Relaxed structures from a DFT study of NH2 adsorbed on β-Si3N4(0001) with 6.0 NH2 and 6.0 NH per nm²

They can include metastable forms and reference structures, such as a clean host or a free molecule. Learned potentials proposed many of the starting structures, and made any amorphous part.

A slab (H47N70Si45, net moment 1 μB), relaxed in r2SCAN+rVV10 with the first 60 atoms held:
162
Lattice="13.1581 0 0 -6.5791 11.3953 0 0 0 26" pbc="T T F"
H 10.907 0.976 5
H 6.859 1.361 5
H 1.971 1.461 5
H 4.328 4.775 5
H 0.28 5.159 5
H 8.55 5.26 5
H -2.251 8.573 5
H 6.859 8.957 5
H 1.971 9.058 5
H 4.546 1.866 5.36
H -0.657 2.727 5.36
H 9.268 3.005 5.359
H -2.033 5.664 5.36
H 5.922 6.525 5.36
H 2.689 6.803 5.359
H 4.546 9.463 5.36
H -0.657 10.323 5.36
H -3.89 10.602 5.359
N 8.772 0 6.197
Si 10.487 0.212 6.197
Si 7.731 1.379 6.197
Si 1.52 2.207 6.197
N -0.203 2.392 6.197
N 4.609 2.426 6.197
N 8.752 2.779 6.197
N 2.193 3.798 6.197
Si 3.908 4.011 6.197
Si 1.152 5.177 6.197
Si 8.099 6.006 6.197
N -1.97 6.225 6.197
N 6.376 6.191 6.197
N 2.173 6.577 6.197
N -4.386 7.597 6.197
Si -2.672 7.809 6.197
Si 7.731 8.975 6.197
Si 1.52 9.804 6.197
N -0.203 9.989 6.197
N 4.609 10.023 6.197
N -4.406 10.375 6.197
N 4.386 0 7.649
N 10.985 1.02 7.649
N 1.97 1.372 7.649
N 6.782 1.406 7.649
Si 5.059 1.591 7.649
Si -1.152 2.42 7.649
Si 9.251 3.586 7.649
N -2.193 3.799 7.649
N 4.406 4.818 7.649
N 0.203 5.205 7.649
N 8.549 5.171 7.649
Si -1.52 5.389 7.649
Si 5.427 6.218 7.649
Si 2.672 7.384 7.649
N 4.386 7.597 7.649
N -2.173 8.617 7.649
N 1.97 8.969 7.649
N 6.782 9.003 7.649
Si 5.059 9.188 7.649
Si -1.152 10.017 7.649
Si -3.908 11.183 7.649
N 8.77 0.001 9.13
Si 10.49 0.2 9.099
Si 7.736 1.391 9.102
Si 1.507 2.209 9.103
N -0.221 2.39 9.1
N 4.616 2.413 9.094
N 8.76 2.792 9.096
N 2.193 3.797 9.124
Si 3.912 3.998 9.101
Si 1.158 5.187 9.107
Si 8.084 6.006 9.101
N -1.961 6.21 9.097
N 6.36 6.187 9.095
N 2.18 6.59 9.091
N -4.386 7.596 9.132
Si -2.665 7.795 9.102
Si 7.74 8.987 9.102
Si 1.504 9.805 9.101
N -0.221 9.989 9.096
N 4.619 10.012 9.094
N -4.399 10.39 9.096
Si 2.671 7.402 10.547
Si 5.078 9.178 10.55
N 10.98 1.004 10.557
N 1.947 1.379 10.559
N 6.792 1.42 10.556
Si 5.07 1.591 10.559
Si -1.165 2.408 10.559
Si 9.248 3.602 10.555
N 4.408 4.798 10.555
N 0.223 5.215 10.564
N 8.531 5.173 10.557
Si -1.493 5.386 10.56
Si 5.413 6.2 10.556
N 4.39 7.596 10.639
N -2.175 8.602 10.556
N 1.955 8.976 10.552
N 6.797 9.017 10.557
Si -1.169 10.007 10.556
Si -3.917 11.202 10.559
N 4.382 0.003 10.652
N -2.193 3.799 10.658
N -0.168 2.396 11.947
N 4.561 2.459 11.941
N 8.753 2.717 11.936
N 6.42 6.212 11.938
N -2.021 6.258 11.93
N 2.181 6.537 11.923
N -0.162 10.012 11.937
N 4.557 10.038 11.933
N -4.409 10.323 11.942
Si 10.465 0.209 12.003
Si 7.717 1.357 12.018
Si 1.531 2.213 12.025
Si 3.884 4.03 12.022
Si 1.154 5.182 12.048
Si 8.114 6.01 12.013
Si -2.685 7.828 12.02
Si 7.72 8.96 12.022
Si 1.531 9.795 12.019
N 2.181 3.797 12.164
N 8.769 7.596 12.19
N 2.186 11.389 12.184
H 4.144 1.828 12.624
H 9.501 2.68 12.624
H 2.915 6.521 12.627
H 6.072 6.878 12.626
H 4.135 9.404 12.611
H -3.656 10.286 12.628
H -0.503 10.684 12.623
H -0.606 2.882 12.726
H -2.36 5.635 12.656
N 6.721 1.294 13.427
N 2.09 1.391 13.437
N 4.307 4.931 13.428
N 8.637 5.152 13.44
N -2.243 8.722 13.431
N 6.718 8.888 13.429
N 2.091 8.97 13.431
N 10.929 1.056 13.453
H 8.21 4.239 13.542
N 0.327 5.344 13.537
H -0.333 6.112 13.55
H 1.781 0.442 13.589
H 11.919 1.167 13.619
H 6.041 2.029 13.562
H 5.275 5.124 13.629
H 1.781 8.019 13.58
H -1.263 8.924 13.567
H 6.042 9.627 13.557
H -0.121 4.548 13.977
H 10.454 3.954 14.167
H 10.473 0.68 14.275
H 7.199 1.059 14.285
H 2.049 1.941 14.284
H 3.765 4.735 14.257
H 8.487 5.7 14.279
H -2.673 8.393 14.285
H 7.215 8.689 14.286
H 2.025 9.512 14.281
N -1.88 3.494 14.581
H 10.896 2.995 15.389

A slab (H47N70Si45, net moment 1 μB), relaxed in r2SCAN+rVV10 with the first 60 atoms held:
162
Lattice="13.1581 0 0 -6.5791 11.3953 0 0 0 26" pbc="T T F"
H 10.907 0.976 5
H 6.859 1.361 5
H 1.971 1.461 5
H 4.328 4.775 5
H 0.28 5.159 5
H 8.55 5.26 5
H -2.251 8.573 5
H 6.859 8.957 5
H 1.971 9.058 5
H 4.546 1.866 5.36
H -0.657 2.727 5.36
H 9.268 3.005 5.359
H -2.033 5.664 5.36
H 5.922 6.525 5.36
H 2.689 6.803 5.359
H 4.546 9.463 5.36
H -0.657 10.323 5.36
H -3.89 10.602 5.359
N 8.772 0 6.197
Si 10.487 0.212 6.197
Si 7.731 1.379 6.197
Si 1.52 2.207 6.197
N -0.203 2.392 6.197
N 4.609 2.426 6.197
N 8.752 2.779 6.197
N 2.193 3.798 6.197
Si 3.908 4.011 6.197
Si 1.152 5.177 6.197
Si 8.099 6.006 6.197
N -1.97 6.225 6.197
N 6.376 6.191 6.197
N 2.173 6.577 6.197
N -4.386 7.597 6.197
Si -2.672 7.809 6.197
Si 7.731 8.975 6.197
Si 1.52 9.804 6.197
N -0.203 9.989 6.197
N 4.609 10.023 6.197
N -4.406 10.375 6.197
N 4.386 0 7.649
N 10.985 1.02 7.649
N 1.97 1.372 7.649
N 6.782 1.406 7.649
Si 5.059 1.591 7.649
Si -1.152 2.42 7.649
Si 9.251 3.586 7.649
N -2.193 3.799 7.649
N 4.406 4.818 7.649
N 0.203 5.205 7.649
N 8.549 5.171 7.649
Si -1.52 5.389 7.649
Si 5.427 6.218 7.649
Si 2.672 7.384 7.649
N 4.386 7.597 7.649
N -2.173 8.617 7.649
N 1.97 8.969 7.649
N 6.782 9.003 7.649
Si 5.059 9.188 7.649
Si -1.152 10.017 7.649
Si -3.908 11.183 7.649
N 8.772 0 9.132
Si 10.493 0.2 9.102
Si 7.738 1.391 9.101
Si 1.506 2.208 9.102
N -0.219 2.391 9.095
N 4.617 2.413 9.094
N 8.76 2.792 9.095
N 2.193 3.798 9.13
Si 3.914 3.999 9.102
Si 1.159 5.189 9.102
Si 8.085 6.006 9.102
N -1.962 6.212 9.095
N 6.36 6.19 9.095
N 2.181 6.59 9.095
N -4.386 7.597 9.131
Si -2.665 7.797 9.102
Si 7.738 8.987 9.102
Si 1.506 9.805 9.102
N -0.219 9.989 9.095
N 4.617 10.01 9.095
N -4.399 10.389 9.095
N 4.386 0 10.649
N 10.99 1.003 10.557
N 1.952 1.375 10.557
N 6.795 1.421 10.556
Si 5.075 1.587 10.554
Si -1.165 2.409 10.556
Si 9.246 3.603 10.556
N -2.194 3.8 10.648
N 4.413 4.799 10.557
N 0.216 5.218 10.556
N 8.53 5.175 10.557
Si -1.504 5.386 10.557
Si 5.416 6.206 10.557
Si 2.667 7.4 10.557
N 4.386 7.597 10.649
N -2.168 8.6 10.556
N 1.952 8.973 10.557
N 6.795 9.017 10.557
Si 5.075 9.184 10.557
Si -1.163 10.005 10.556
Si -3.912 11.197 10.556
N -0.161 2.423 11.938
N 4.558 2.45 11.937
N 8.755 2.724 11.938
N 6.422 6.22 11.94
N -2.015 6.252 11.939
N 2.173 6.524 11.938
N -0.157 10.017 11.938
N 4.562 10.049 11.938
N -4.404 10.322 11.939
Si 10.477 0.227 12.02
Si 7.725 1.361 12.017
Si 1.534 2.21 12.017
Si 3.894 4.026 12.021
Si 1.143 5.161 12.021
Si 8.116 6.008 12.02
Si -2.681 7.824 12.02
Si 7.724 8.96 12.02
Si 1.537 9.805 12.02
N 8.772 -0.001 12.184
N 2.191 3.797 12.175
N -4.386 7.597 12.184
H 4.127 1.811 12.604
H 9.513 2.676 12.618
H -0.497 3.105 12.618
H -2.428 5.619 12.624
H 2.925 6.485 12.625
H 6.084 6.902 12.619
H 4.145 9.416 12.62
H -3.646 10.274 12.62
H -0.5 10.689 12.624
N 10.915 1.13 13.427
N 6.718 1.303 13.424
N 2.078 1.377 13.437
N 4.332 4.925 13.429
N 0.15 5.085 13.432
N 8.678 5.175 13.427
N -2.242 8.727 13.428
N 6.722 8.89 13.427
N 2.098 8.974 13.428
H 1.755 0.423 13.534
H 6.063 2.064 13.535
H 11.893 1.342 13.558
H 8.372 4.222 13.558
H 5.306 5.152 13.566
H -0.514 5.831 13.579
H 1.785 8.024 13.567
H -1.26 8.924 13.564
H 6.053 9.635 13.56
H 10.489 0.804 14.283
H 7.219 1.116 14.283
H 1.901 1.905 14.283
H 3.879 4.635 14.291
H 0.651 4.86 14.28
H 8.618 5.707 14.283
H -2.676 8.405 14.281
H 7.215 8.676 14.283
H 2.044 9.511 14.282
H 3.997 2.116 14.868
N 4.062 2.913 15.512
H 5.062 2.961 15.739

A slab (H47N70Si45, net moment 1 μB), relaxed in r2SCAN+rVV10 with the first 60 atoms held:
162
Lattice="13.1581 0 0 -6.5791 11.3953 0 0 0 26" pbc="T T F"
H 10.907 0.976 5
H 6.859 1.361 5
H 1.971 1.461 5
H 4.328 4.775 5
H 0.28 5.159 5
H 8.55 5.26 5
H -2.251 8.573 5
H 6.859 8.957 5
H 1.971 9.058 5
H 4.546 1.866 5.36
H -0.657 2.727 5.36
H 9.268 3.005 5.359
H -2.033 5.664 5.36
H 5.922 6.525 5.36
H 2.689 6.803 5.359
H 4.546 9.463 5.36
H -0.657 10.323 5.36
H -3.89 10.602 5.359
N 8.772 0 6.197
Si 10.487 0.212 6.197
Si 7.731 1.379 6.197
Si 1.52 2.207 6.197
N -0.203 2.392 6.197
N 4.609 2.426 6.197
N 8.752 2.779 6.197
N 2.193 3.798 6.197
Si 3.908 4.011 6.197
Si 1.152 5.177 6.197
Si 8.099 6.006 6.197
N -1.97 6.225 6.197
N 6.376 6.191 6.197
N 2.173 6.577 6.197
N -4.386 7.597 6.197
Si -2.672 7.809 6.197
Si 7.731 8.975 6.197
Si 1.52 9.804 6.197
N -0.203 9.989 6.197
N 4.609 10.023 6.197
N -4.406 10.375 6.197
N 4.386 0 7.649
N 10.985 1.02 7.649
N 1.97 1.372 7.649
N 6.782 1.406 7.649
Si 5.059 1.591 7.649
Si -1.152 2.42 7.649
Si 9.251 3.586 7.649
N -2.193 3.799 7.649
N 4.406 4.818 7.649
N 0.203 5.205 7.649
N 8.549 5.171 7.649
Si -1.52 5.389 7.649
Si 5.427 6.218 7.649
Si 2.672 7.384 7.649
N 4.386 7.597 7.649
N -2.173 8.617 7.649
N 1.97 8.969 7.649
N 6.782 9.003 7.649
Si 5.059 9.188 7.649
Si -1.152 10.017 7.649
Si -3.908 11.183 7.649
Si 10.493 0.198 9.101
Si 7.74 1.388 9.099
Si 1.508 2.208 9.107
N -0.218 2.392 9.091
N 4.619 2.412 9.1
N 8.757 2.792 9.094
N 2.194 3.799 9.124
Si 3.912 3.999 9.103
Si 1.16 5.187 9.101
Si 8.084 6.008 9.102
N -1.96 6.213 9.095
N 6.359 6.189 9.096
N 2.181 6.59 9.094
N -4.385 7.598 9.132
Si -2.664 7.797 9.101
Si 7.739 8.988 9.102
Si 1.506 9.803 9.102
N -0.219 9.989 9.096
N 4.618 10.008 9.096
N -4.398 10.391 9.097
N 2.193 11.393 9.13
Si -1.167 2.411 10.547
Si 9.249 3.607 10.55
N 10.986 1.004 10.552
N 1.951 1.384 10.564
N 6.798 1.41 10.556
Si 5.076 1.585 10.559
N -2.194 3.803 10.639
N 4.411 4.796 10.559
N 0.219 5.217 10.555
N 8.53 5.177 10.557
Si -1.498 5.387 10.556
Si 5.415 6.201 10.559
Si 2.666 7.394 10.558
N -2.167 8.6 10.557
N 1.954 8.971 10.556
N 6.796 9.009 10.556
Si 5.076 9.178 10.555
Si -1.164 10.007 10.556
Si -3.918 11.208 10.56
N 4.385 0 10.658
N 4.386 7.592 10.652
N -0.173 2.419 11.923
N 4.587 2.455 11.946
N 8.765 2.726 11.933
N 6.422 6.213 11.942
N -2.011 6.253 11.938
N 2.168 6.519 11.94
N -0.151 10.02 11.936
N 4.569 10.047 11.937
N -4.41 10.314 11.93
Si 10.489 0.227 12.019
Si 7.744 1.361 12.002
Si 1.515 2.207 12.048
Si 3.897 4.018 12.024
Si 1.146 5.148 12.022
Si 8.117 6.005 12.022
Si -2.683 7.821 12.014
Si 7.721 8.955 12.02
Si 1.546 9.803 12.018
N 2.199 3.789 12.165
N -4.384 7.595 12.19
N 2.202 11.392 12.184
H 9.525 2.677 12.611
H -0.527 3.062 12.628
H -2.415 5.619 12.626
H 2.924 6.475 12.624
H 6.077 6.883 12.628
H 4.157 9.416 12.623
H -0.491 10.687 12.624
H 4.38 1.832 12.723
H -3.701 10.333 12.656
N 10.924 1.124 13.431
N 4.33 4.912 13.438
N 0.154 5.064 13.428
N 8.681 5.172 13.429
N -2.203 8.704 13.44
N 6.726 8.89 13.431
N 2.099 8.972 13.427
H 1.457 0.453 13.549
N 6.777 1.337 13.451
N 1.788 1.41 13.537
H -1.198 8.79 13.544
H 11.903 1.329 13.581
H 6.182 2.138 13.615
H 8.378 4.218 13.557
H 5.307 5.117 13.589
H -0.497 5.805 13.629
H 1.802 8.016 13.562
H 6.062 9.638 13.568
H 2.698 1.426 13.982
H -2.074 10.877 14.161
H 10.487 0.796 14.281
H 7.33 1.136 14.274
H 3.874 4.601 14.284
H 0.594 4.692 14.257
H 8.604 5.702 14.286
H -2.606 8.303 14.278
H 7.225 8.68 14.284
H 2.062 9.504 14.285
N 4.493 0.42 14.586
H 5.124 0.331 15.388

A slab (H47N70Si45, net moment 1 μB), relaxed in r2SCAN+rVV10 with the first 60 atoms held:
162
Lattice="13.1581 0 0 -6.5791 11.3953 0 0 0 26" pbc="T T F"
H 10.907 0.976 5
H 6.859 1.361 5
H 1.971 1.461 5
H 4.328 4.775 5
H 0.28 5.159 5
H 8.55 5.26 5
H -2.251 8.573 5
H 6.859 8.957 5
H 1.971 9.058 5
H 4.546 1.866 5.36
H -0.657 2.727 5.36
H 9.268 3.005 5.359
H -2.033 5.664 5.36
H 5.922 6.525 5.36
H 2.689 6.803 5.359
H 4.546 9.463 5.36
H -0.657 10.323 5.36
H -3.89 10.602 5.359
N 8.772 0 6.197
Si 10.487 0.212 6.197
Si 7.731 1.379 6.197
Si 1.52 2.207 6.197
N -0.203 2.392 6.197
N 4.609 2.426 6.197
N 8.752 2.779 6.197
N 2.193 3.798 6.197
Si 3.908 4.011 6.197
Si 1.152 5.177 6.197
Si 8.099 6.006 6.197
N -1.97 6.225 6.197
N 6.376 6.191 6.197
N 2.173 6.577 6.197
N -4.386 7.597 6.197
Si -2.672 7.809 6.197
Si 7.731 8.975 6.197
Si 1.52 9.804 6.197
N -0.203 9.989 6.197
N 4.609 10.023 6.197
N -4.406 10.375 6.197
N 4.386 0 7.649
N 10.985 1.02 7.649
N 1.97 1.372 7.649
N 6.782 1.406 7.649
Si 5.059 1.591 7.649
Si -1.152 2.42 7.649
Si 9.251 3.586 7.649
N -2.193 3.799 7.649
N 4.406 4.818 7.649
N 0.203 5.205 7.649
N 8.549 5.171 7.649
Si -1.52 5.389 7.649
Si 5.427 6.218 7.649
Si 2.672 7.384 7.649
N 4.386 7.597 7.649
N -2.173 8.617 7.649
N 1.97 8.969 7.649
N 6.782 9.003 7.649
Si 5.059 9.188 7.649
Si -1.152 10.017 7.649
Si -3.908 11.183 7.649
N 8.771 0 9.125
Si 10.492 0.202 9.103
Si 7.74 1.389 9.102
Si 1.503 2.205 9.106
N -0.22 2.393 9.097
N 4.619 2.413 9.098
N 8.757 2.793 9.095
N 2.195 3.798 9.136
Si 3.912 3.995 9.089
Si 1.156 5.188 9.104
Si 8.089 6.005 9.104
N -1.964 6.209 9.095
N 6.361 6.19 9.096
N 2.184 6.586 9.094
N 8.771 7.595 9.126
Si -2.665 7.796 9.103
Si 7.739 8.986 9.102
Si 1.505 9.806 9.103
N -0.221 9.987 9.095
N 4.618 10.012 9.093
N -4.402 10.392 9.097
Si 5.415 6.226 10.546
N 10.988 1.002 10.556
N 1.954 1.383 10.564
N 6.797 1.414 10.557
Si 5.084 1.572 10.552
Si -1.168 2.407 10.56
Si 9.239 3.596 10.563
N 4.417 4.804 10.552
N 0.213 5.208 10.556
N 8.515 5.169 10.562
Si -1.508 5.383 10.56
Si 2.662 7.403 10.555
N 4.384 7.602 10.643
N -2.177 8.598 10.556
N 1.954 8.975 10.553
N 6.793 9.006 10.554
Si 5.074 9.192 10.555
Si -1.164 9.996 10.56
Si -3.915 11.2 10.561
N -2.195 11.391 10.65
N 10.959 3.796 10.65
N -0.161 2.414 11.94
N 4.572 2.444 11.94
N 8.736 2.723 11.942
Si 3.85 3.973 11.939
N -2.019 6.253 11.936
N 2.172 6.514 11.921
N -0.158 9.998 11.937
N 4.569 10.053 11.938
N -4.416 10.329 11.941
Si 10.477 0.228 12.025
Si 7.72 1.35 12.03
Si 1.524 2.191 12.042
Si 1.127 5.172 12.03
Si 8.12 6.002 12.03
N 6.395 6.218 11.969
Si -2.688 7.823 12.024
Si 7.721 8.966 12.021
Si 1.537 9.799 12.024
N 2.185 3.801 12.197
N 8.76 7.594 12.167
N 2.195 11.387 12.168
H 4.158 1.811 12.627
H 9.482 2.695 12.637
H -0.518 3.059 12.644
H -2.398 5.623 12.641
H 6.134 7.01 12.57
H 4.164 9.418 12.626
H -3.671 10.298 12.637
H -0.503 10.66 12.633
H 2.821 6.605 12.706
H 5.514 5.178 13.033
N 10.902 1.128 13.431
N 6.733 1.232 13.437
N 2.114 1.394 13.441
N 4.644 4.718 13.434
N 0.151 5.09 13.441
N 8.66 5.175 13.436
N -2.267 8.724 13.43
N 6.711 8.857 13.417
N 2.1 8.979 13.433
H 11.876 1.311 13.62
H 8.353 4.226 13.593
H -0.503 5.833 13.632
H 1.734 8.063 13.649
H -1.293 8.925 13.601
H 6.049 9.598 13.59
H 1.814 0.455 13.652
H 6.075 1.957 13.681
H 4.936 3.959 14.091
N 3.933 5.745 14.166
H 7.214 0.912 14.267
H 10.409 0.871 14.275
H 2.209 1.957 14.278
H 0.617 4.777 14.283
H 8.613 5.711 14.293
H -2.739 8.447 14.28
H 7.183 8.581 14.268
H 2.14 9.55 14.266
H 3.245 5.236 14.74
H 4.605 6.122 14.845

A slab (H47N70Si45, net moment 1 μB), relaxed in r2SCAN+rVV10 with the first 60 atoms held:
162
Lattice="13.1581 0 0 -6.5791 11.3953 0 0 0 26" pbc="T T F"
H 10.907 0.976 5
H 6.859 1.361 5
H 1.971 1.461 5
H 4.328 4.775 5
H 0.28 5.159 5
H 8.55 5.26 5
H -2.251 8.573 5
H 6.859 8.957 5
H 1.971 9.058 5
H 4.546 1.866 5.36
H -0.657 2.727 5.36
H 9.268 3.005 5.359
H -2.033 5.664 5.36
H 5.922 6.525 5.36
H 2.689 6.803 5.359
H 4.546 9.463 5.36
H -0.657 10.323 5.36
H -3.89 10.602 5.359
N 8.772 0 6.197
Si 10.487 0.212 6.197
Si 7.731 1.379 6.197
Si 1.52 2.207 6.197
N -0.203 2.392 6.197
N 4.609 2.426 6.197
N 8.752 2.779 6.197
N 2.193 3.798 6.197
Si 3.908 4.011 6.197
Si 1.152 5.177 6.197
Si 8.099 6.006 6.197
N -1.97 6.225 6.197
N 6.376 6.191 6.197
N 2.173 6.577 6.197
N -4.386 7.597 6.197
Si -2.672 7.809 6.197
Si 7.731 8.975 6.197
Si 1.52 9.804 6.197
N -0.203 9.989 6.197
N 4.609 10.023 6.197
N -4.406 10.375 6.197
N 4.386 0 7.649
N 10.985 1.02 7.649
N 1.97 1.372 7.649
N 6.782 1.406 7.649
Si 5.059 1.591 7.649
Si -1.152 2.42 7.649
Si 9.251 3.586 7.649
N -2.193 3.799 7.649
N 4.406 4.818 7.649
N 0.203 5.205 7.649
N 8.549 5.171 7.649
Si -1.52 5.389 7.649
Si 5.427 6.218 7.649
Si 2.672 7.384 7.649
N 4.386 7.597 7.649
N -2.173 8.617 7.649
N 1.97 8.969 7.649
N 6.782 9.003 7.649
Si 5.059 9.188 7.649
Si -1.152 10.017 7.649
Si -3.908 11.183 7.649
N 8.772 -0.001 9.124
Si 10.491 0.2 9.101
Si 7.737 1.389 9.107
Si 1.505 2.207 9.101
N -0.219 2.389 9.095
N 4.619 2.412 9.097
N 8.759 2.792 9.091
N 2.193 3.797 9.132
Si 3.914 3.997 9.102
Si 1.16 5.189 9.102
Si 8.083 6.007 9.101
N -1.961 6.214 9.094
N 6.358 6.191 9.096
N 2.18 6.592 9.096
N 8.77 7.598 9.13
Si -2.668 7.797 9.099
Si 7.736 8.988 9.102
Si 1.507 9.806 9.103
N -0.221 9.987 9.1
N 4.617 10.01 9.094
N -4.399 10.389 9.096
Si 9.25 3.603 10.547
Si -1.501 5.38 10.55
N 10.988 1 10.555
N 1.952 1.375 10.557
N 6.802 1.416 10.563
Si 5.087 1.588 10.559
Si -1.166 2.402 10.556
N -2.189 3.797 10.639
N 4.404 4.804 10.556
N 0.218 5.218 10.557
N 8.534 5.178 10.552
Si 5.41 6.208 10.556
Si 2.662 7.403 10.559
N -2.178 8.601 10.557
N 1.948 8.976 10.559
N 6.792 9.016 10.556
Si 5.07 9.188 10.559
Si -1.165 10.005 10.559
Si -3.91 11.199 10.555
N 4.386 0.001 10.658
N 4.382 7.6 10.652
N -0.159 2.414 11.938
N 4.558 2.46 11.93
N 8.76 2.739 11.923
N -2.022 6.24 11.932
N 6.417 6.213 11.937
N 2.17 6.525 11.942
N -0.168 9.993 11.947
N 4.561 10.056 11.941
N -4.405 10.314 11.936
Si 10.463 0.232 12.022
Si 7.733 1.383 12.048
Si 1.536 2.211 12.014
Si 3.894 4.029 12.02
Si 1.141 5.162 12.022
Si 8.11 5.996 12.019
Si -2.693 7.806 12.002
Si 7.717 8.954 12.018
Si 1.531 9.81 12.025
N 8.76 -0.001 12.164
N 2.19 3.798 12.191
N 8.765 7.591 12.184
H 9.496 2.721 12.627
H -0.506 3.08 12.626
H -2.444 5.606 12.611
H 2.923 6.488 12.627
H 6.076 6.886 12.623
H 4.144 9.425 12.624
H -3.658 10.278 12.624
H 4.225 1.837 12.658
H -0.607 10.477 12.727
N 10.886 1.133 13.428
N 2.058 1.353 13.441
N 4.336 4.924 13.431
N 0.138 5.089 13.429
N 8.67 5.171 13.431
N 6.721 8.891 13.427
N 2.09 8.988 13.437
H 1.626 0.442 13.545
N 6.907 1.547 13.537
H 6.253 2.321 13.55
N -2.23 8.654 13.453
H 11.854 1.326 13.628
H 8.362 4.22 13.579
H 5.316 5.126 13.566
H -0.537 5.829 13.557
H 1.782 8.039 13.589
H -1.239 8.761 13.621
H 6.041 9.626 13.563
H 6.449 0.754 13.972
H 3.869 0.148 14.168
H 10.344 0.937 14.256
H 1.912 1.903 14.279
H 3.907 4.595 14.285
H 0.635 4.89 14.286
H 8.603 5.713 14.281
H -2.688 8.279 14.274
H 7.199 8.656 14.285
H 2.05 9.537 14.284
N -1.878 11.091 14.573
H -2.241 10.592 15.389
